Relaxed structures: F-43m ZnTe(111)B on P63mc CdSe(0001)A

4 cells of ZnTe(111)B on 4 of CdSe(0001)A, with [01-1] along [11-20]; the film is strained by +0.6% and +0.6% in the plane and −0.2% along its normal. The learned potential PET-MAD placed the film on the substrate, for up to three pairs of terminations. DFT then relaxed up to 6 Å on each side of the interface, with the rest of the substrate held and the rest of the film rigid, and the same atoms of each slab alone.

The interface (28 Cd, 28 Se, 28 Te and 28 Zn atoms), relaxed in r2SCAN+rVV10:
112
Lattice="8.6569 0 0 -4.3285 7.4971 0 0 0 60.48" pbc="T T F"
Cd 6.493 3.735 6.834
Se 2.168 1.248 7.628
Se -0.092 4.949 7.849
Se 6.497 1.343 7.863
Se 4.42 4.94 7.869
Cd 2.167 6.235 8.529
Cd 0.19 2.4 8.831
Cd 4.155 2.378 8.833
Cd -2.165 6.456 8.832
Se 2.164 6.247 11.248
Se 0.008 2.495 11.451
Se 4.32 2.494 11.453
Se -2.165 6.257 11.453
Cd 2.164 1.25 12.258
Cd 6.493 1.25 12.258
Cd 0 4.998 12.258
Cd 4.329 4.998 12.258
Se 2.164 1.25 14.91
Se 6.493 1.25 14.91
Se 0 4.998 14.91
Se 4.329 4.998 14.91
Cd 0 2.499 15.782
Cd 4.329 2.499 15.782
Cd -2.164 6.248 15.782
Cd 2.164 6.248 15.782
Se 0 2.499 18.435
Se 4.329 2.499 18.435
Se -2.164 6.248 18.435
Se 2.164 6.248 18.435
Cd 2.164 1.25 19.306
Cd 6.493 1.25 19.306
Cd 0 4.998 19.306
Cd 4.329 4.998 19.306
Se 2.164 1.25 21.959
Se 6.493 1.25 21.959
Se 0 4.998 21.959
Se 4.329 4.998 21.959
Cd 0 2.499 22.831
Cd 4.329 2.499 22.831
Cd -2.164 6.248 22.831
Cd 2.164 6.248 22.831
Se -0.024 2.496 25.479
Se 4.336 2.499 25.478
Se -2.17 6.219 25.478
Se 2.156 6.236 25.456
Cd 2.155 1.24 26.29
Cd 6.481 1.22 26.36
Cd 0.007 4.996 26.361
Cd 4.303 5 26.361
Se 2.162 1.225 28.929
Se 6.49 1.098 29.007
Se 0.104 5.035 29.008
Se 4.209 5.04 29.007
Cd -0.005 2.474 29.788
Cd 4.334 2.478 29.784
Cd -2.169 6.215 29.785
Zn 2.156 6.223 29.795
Te 2.151 6.216 32.466
Te -0.016 2.468 32.6
Te 4.315 2.466 32.596
Te -2.178 6.213 32.597
Zn 2.152 3.737 33.417
Zn 6.479 3.714 33.448
Zn 0.009 7.45 33.417
Zn 4.297 7.451 33.417
Te 2.146 3.722 36.055
Te 6.475 3.715 36.077
Te -0.012 7.46 36.055
Te 4.305 7.461 36.056
Zn 2.148 1.215 36.921
Zn 6.476 1.215 36.921
Zn -0.016 4.964 36.921
Zn 4.312 4.964 36.921
Te 2.148 1.215 39.562
Te 6.476 1.215 39.562
Te -0.016 4.964 39.562
Te 4.312 4.964 39.562
Zn -0.016 2.465 40.425
Zn 4.312 2.465 40.425
Zn -2.181 6.213 40.425
Zn 2.148 6.213 40.425
Te -0.017 2.465 43.066
Te 4.312 2.465 43.066
Te -2.181 6.213 43.066
Te 2.148 6.213 43.066
Zn 2.148 3.714 43.93
Zn 6.476 3.714 43.93
Zn -0.016 7.463 43.93
Zn 4.312 7.463 43.93
Te 2.148 3.714 46.571
Te 6.476 3.714 46.571
Te -0.016 7.463 46.571
Te 4.312 7.463 46.571
Zn 2.148 1.215 47.434
Zn 6.476 1.215 47.434
Zn -0.016 4.964 47.434
Zn 4.312 4.964 47.434
Te 2.15 1.214 50.063
Te 6.468 1.215 50.062
Te -0.019 4.973 50.063
Te 4.31 4.966 50.083
Zn -0.019 2.469 50.894
Zn 4.309 2.461 50.978
Zn -2.176 6.221 50.977
Zn 2.139 6.222 50.975
Te 4.307 2.236 53.63
Te -0.02 2.468 53.572
Te -1.989 6.326 53.629
Te 1.948 6.326 53.624
Zn 2.304 3.807 53.659
Zn 6.312 3.803 53.657
Zn 4.306 7.285 53.656

The strained slab of F-43m ZnTe(111)B alone (28 Te and 28 Zn atoms), relaxed in r2SCAN+rVV10:
56
Lattice="8.6569 0 0 -4.3285 7.4971 0 0 0 34.56" pbc="T T F"
Te 4.321 2.453 6.567
Te -0.004 2.406 6.714
Te -2.233 6.236 6.716
Te 2.199 6.224 6.714
Zn -0.015 4.958 7.264
Zn 4.322 0.14 7.715
Zn 2.321 3.61 7.713
Zn 6.326 3.607 7.714
Zn 4.319 7.453 7.904
Te 2.155 3.702 10.368
Te 6.471 3.703 10.37
Te -0.017 7.463 10.371
Te 4.312 7.456 10.472
Zn 2.149 1.207 11.257
Zn 6.478 1.207 11.257
Zn -0.015 4.955 11.257
Zn 4.313 4.955 11.257
Te 2.149 1.207 13.898
Te 6.478 1.207 13.898
Te -0.015 4.955 13.898
Te 4.313 4.955 13.898
Zn -0.015 2.456 14.761
Zn 4.313 2.456 14.761
Zn -2.179 6.205 14.761
Zn 2.149 6.205 14.761
Te -0.015 2.456 17.402
Te 4.313 2.456 17.402
Te -2.179 6.205 17.402
Te 2.149 6.205 17.402
Zn 2.149 3.706 18.266
Zn 6.478 3.706 18.266
Zn -0.015 7.454 18.266
Zn 4.313 7.454 18.266
Te 2.149 3.706 20.907
Te 6.478 3.706 20.907
Te -0.015 7.455 20.907
Te 4.313 7.455 20.907
Zn 2.149 1.207 21.77
Zn 6.478 1.207 21.77
Zn -0.015 4.955 21.77
Zn 4.313 4.955 21.77
Te 2.152 1.206 24.399
Te 6.469 1.207 24.398
Te -0.017 4.964 24.399
Te 4.311 4.958 24.419
Zn -0.018 2.461 25.23
Zn 4.31 2.452 25.314
Zn -2.174 6.213 25.313
Zn 2.14 6.213 25.311
Te -0.019 2.46 27.908
Te 4.309 2.228 27.966
Zn 2.306 3.798 27.995
Zn 6.313 3.795 27.993
Te -1.987 6.317 27.965
Te 1.949 6.317 27.961
Zn 4.308 7.277 27.992

The interface (28 Cd, 28 Se, 28 Te and 28 Zn atoms), relaxed in r2SCAN+rVV10:
112
Lattice="8.6569 0 0 -4.3285 7.4971 0 0 0 64" pbc="T T F"
Se 2.164 1.189 7.125
Se -0.056 5.033 7.128
Se 4.388 5.036 7.13
Cd 0.44 2.755 8.21
Cd 3.894 2.754 8.204
Cd 2.164 5.75 8.203
Cd -2.161 6.254 8.214
Se -0.002 2.505 10.802
Se 4.327 2.504 10.8
Se 2.164 6.253 10.798
Se -2.165 6.254 10.872
Cd 2.163 1.253 11.693
Cd 6.491 1.254 11.686
Cd -0.002 5.006 11.692
Cd 4.331 5.004 11.692
Se 2.164 1.25 14.341
Se 6.493 1.25 14.341
Se 0 4.998 14.341
Se 4.329 4.998 14.341
Cd 0 2.499 15.213
Cd 4.329 2.499 15.213
Cd -2.164 6.248 15.213
Cd 2.164 6.248 15.213
Se 0 2.499 17.866
Se 4.329 2.499 17.866
Se -2.164 6.248 17.866
Se 2.164 6.248 17.866
Cd 2.164 1.25 18.737
Cd 6.493 1.25 18.737
Cd 0 4.998 18.737
Cd 4.329 4.998 18.737
Se 2.164 1.25 21.39
Se 6.493 1.25 21.39
Se 0 4.998 21.39
Se 4.329 4.998 21.39
Cd 0 2.499 22.262
Cd 4.329 2.499 22.262
Cd -2.164 6.248 22.262
Cd 2.164 6.248 22.262
Se 0 2.499 24.914
Se 4.329 2.499 24.914
Se -2.164 6.248 24.914
Se 2.164 6.248 24.914
Cd 2.161 1.252 25.772
Cd 6.498 1.252 25.773
Cd 0.001 4.994 25.772
Cd 4.33 4.998 25.755
Se 2.137 1.248 28.43
Se 6.518 1.247 28.431
Se -0.001 4.95 28.431
Se 4.329 4.982 28.398
Cd 4.329 2.478 29.25
Cd -2.16 6.233 29.251
Cd 2.161 6.232 29.25
Cd 0 2.48 29.402
Se -0.006 2.463 32.093
Te 4.322 2.469 32.063
Te -2.177 6.21 32.063
Te 2.162 6.21 32.063
Zn -0.008 0.057 32.859
Zn -2.088 3.664 32.861
Zn 2.077 3.666 32.86
Zn -0.008 7.46 32.881
Te 2.144 3.702 35.503
Te 6.497 3.701 35.505
Te -0.01 7.457 35.523
Te 4.319 7.471 35.504
Zn 4.319 4.957 36.342
Zn 2.153 1.209 36.367
Zn 6.482 1.208 36.367
Zn -0.009 4.958 36.367
Te 2.152 1.202 38.999
Te 6.48 1.202 38.999
Te -0.012 4.95 38.999
Te 4.316 4.95 38.999
Zn -0.012 2.451 39.862
Zn 4.316 2.451 39.862
Zn -2.177 6.2 39.862
Zn 2.152 6.2 39.862
Te -0.013 2.451 42.504
Te 4.316 2.451 42.504
Te -2.177 6.2 42.504
Te 2.152 6.2 42.504
Zn 2.152 3.701 43.367
Zn 6.48 3.701 43.367
Zn -0.012 7.449 43.367
Zn 4.316 7.449 43.367
Te 2.152 3.701 46.008
Te 6.48 3.701 46.008
Te -0.012 7.449 46.008
Te 4.316 7.449 46.008
Zn 2.152 1.202 46.871
Zn 6.48 1.202 46.871
Zn -0.012 4.95 46.871
Zn 4.316 4.95 46.871
Te 2.152 1.202 49.513
Te 6.48 1.202 49.513
Te -0.012 4.95 49.513
Te 4.316 4.95 49.513
Zn -0.018 2.457 50.346
Zn 4.321 2.456 50.332
Zn 2.152 6.202 50.32
Zn -2.176 6.194 50.351
Te -0.132 2.531 53.043
Te 4.441 2.527 53.007
Te -2.167 6.051 53.05
Te 2.161 6.207 53.056
Zn 0.084 0.007 53.272
Zn 4.241 0.008 53.265
Zn 2.162 3.611 53.263
Zn 6.474 3.693 54.485
Te 6.252 3.554 56.875

The strained slab of F-43m ZnTe(111)B alone (28 Te and 28 Zn atoms), relaxed in r2SCAN+rVV10:
56
Lattice="8.6569 0 0 -4.3285 7.4971 0 0 0 38.4" pbc="T T F"
Te 4.327 2.394 6.666
Te -2.113 6.231 6.666
Te 2.103 6.237 6.665
Zn 2.678 4.003 7.804
Zn 5.971 4.003 7.81
Zn 4.325 6.854 7.803
Zn -0.004 7.454 7.754
Te 2.141 3.695 10.357
Te 6.498 3.695 10.362
Te -0.009 7.452 10.381
Te 4.32 7.468 10.357
Zn 2.177 1.192 11.222
Zn 6.466 1.19 11.223
Zn -0.007 4.975 11.223
Zn 4.32 4.952 11.232
Te 2.152 1.202 13.865
Te 6.48 1.202 13.865
Te -0.012 4.95 13.865
Te 4.316 4.95 13.865
Zn -0.012 2.451 14.728
Zn 4.316 2.451 14.728
Zn -2.177 6.2 14.728
Zn 2.152 6.2 14.728
Te -0.013 2.451 17.37
Te 4.316 2.451 17.37
Te -2.177 6.2 17.37
Te 2.152 6.2 17.37
Zn 2.152 3.701 18.233
Zn 6.48 3.701 18.233
Zn -0.012 7.449 18.233
Zn 4.316 7.449 18.233
Te 2.152 3.701 20.874
Te 6.48 3.701 20.874
Te -0.012 7.449 20.874
Te 4.316 7.449 20.874
Zn 2.152 1.202 21.737
Zn 6.48 1.202 21.737
Zn -0.012 4.95 21.737
Zn 4.316 4.95 21.737
Te 2.152 1.202 24.379
Te 6.48 1.202 24.379
Te -0.012 4.95 24.379
Te 4.316 4.95 24.379
Zn -0.018 2.457 25.212
Zn 4.321 2.456 25.198
Zn -2.176 6.194 25.217
Zn 2.152 6.202 25.186
Te -0.132 2.531 27.91
Te 4.441 2.527 27.873
Te -2.167 6.051 27.916
Te 2.161 6.207 27.922
Zn 0.084 0.007 28.138
Zn 4.241 0.008 28.131
Zn 2.162 3.611 28.13
Zn 6.474 3.693 29.351
Te 6.252 3.554 31.741

The interface (28 Cd, 28 Se, 28 Te and 28 Zn atoms), relaxed in r2SCAN+rVV10:
112
Lattice="8.6569 0 0 -4.3285 7.4971 0 0 0 60.48" pbc="T T F"
Se 2.164 1.189 6.55
Se -0.056 5.033 6.553
Se 4.388 5.036 6.554
Cd 0.44 2.755 7.634
Cd 3.894 2.754 7.629
Cd 2.164 5.75 7.627
Cd -2.161 6.254 7.639
Se -0.002 2.505 10.227
Se 4.327 2.504 10.225
Se 2.164 6.253 10.223
Se -2.165 6.254 10.297
Cd 2.163 1.253 11.117
Cd 6.491 1.254 11.11
Cd -0.002 5.006 11.116
Cd 4.331 5.004 11.116
Se 2.164 1.25 13.766
Se 6.493 1.25 13.766
Se 0 4.998 13.766
Se 4.329 4.998 13.766
Cd 0 2.499 14.638
Cd 4.329 2.499 14.638
Cd -2.164 6.248 14.638
Cd 2.164 6.248 14.638
Se 0 2.499 17.29
Se 4.329 2.499 17.29
Se -2.164 6.248 17.29
Se 2.164 6.248 17.29
Cd 2.164 1.25 18.162
Cd 6.493 1.25 18.162
Cd 0 4.998 18.162
Cd 4.329 4.998 18.162
Se 2.164 1.25 20.815
Se 6.493 1.25 20.815
Se 0 4.998 20.815
Se 4.329 4.998 20.815
Cd 0 2.499 21.686
Cd 4.329 2.499 21.686
Cd -2.164 6.248 21.686
Cd 2.164 6.248 21.686
Se 0 2.499 24.339
Se 4.329 2.499 24.339
Se -2.164 6.248 24.339
Se 2.164 6.248 24.339
Cd 0.008 4.993 25.123
Cd 2.157 1.268 25.227
Cd 4.309 4.995 25.228
Cd 6.487 1.252 25.266
Se -0.135 5.075 27.742
Se 6.839 1.048 27.934
Se 2.371 1.38 27.864
Se 4.315 4.748 27.864
Cd -2.413 6.387 28.034
Cd 0.194 2.615 28.717
Cd 2.159 6.019 28.718
Cd 4.842 2.197 29.164
Se 1.517 4.119 30.726
Zn 3.646 2.891 31.191
Te 7.207 0.831 32.532
Te 2.835 0.849 32.841
Te 5.008 4.61 32.843
Te 0.715 4.58 33.16
Zn -1.607 3.175 33.674
Zn -3.768 7.169 33.728
Zn 0.769 7.295 33.674
Zn 2.982 3.271 33.946
Te -1.4 3.297 36.344
Te 0.767 7.05 36.343
Te -3.579 7.057 36.368
Te 2.93 3.3 36.512
Zn 0.76 2.053 37.251
Zn 5.089 2.053 37.251
Zn -1.404 5.802 37.251
Zn 2.924 5.802 37.251
Te 0.76 2.053 39.892
Te 5.089 2.053 39.892
Te -1.404 5.802 39.892
Te 2.924 5.802 39.892
Zn 2.924 0.804 40.756
Zn 7.253 0.804 40.756
Zn 0.76 4.552 40.756
Zn 5.089 4.552 40.756
Te 2.924 0.804 43.397
Te 7.253 0.804 43.397
Te 0.76 4.552 43.397
Te 5.089 4.552 43.397
Zn -1.404 3.303 44.26
Zn 2.924 3.303 44.26
Zn -3.568 7.051 44.26
Zn 0.76 7.051 44.26
Te -1.404 3.303 46.901
Te 2.924 3.303 46.901
Te -3.568 7.051 46.901
Te 0.76 7.051 46.901
Zn 0.76 2.053 47.765
Zn 5.089 2.053 47.765
Zn -1.404 5.802 47.765
Zn 2.924 5.802 47.765
Te 0.761 2.05 50.393
Te 5.09 2.056 50.414
Te -1.408 5.809 50.393
Te 2.931 5.808 50.393
Zn 0.762 4.557 51.224
Zn 2.919 0.804 51.309
Zn 7.262 0.803 51.307
Zn 5.091 4.564 51.305
Te 0.761 4.557 53.903
Te 2.724 0.694 53.96
Te 7.446 0.694 53.96
Zn -1.561 3.219 53.987
Zn 3.083 3.213 53.989
Te 5.086 4.782 53.955
Zn 0.755 7.238 53.988
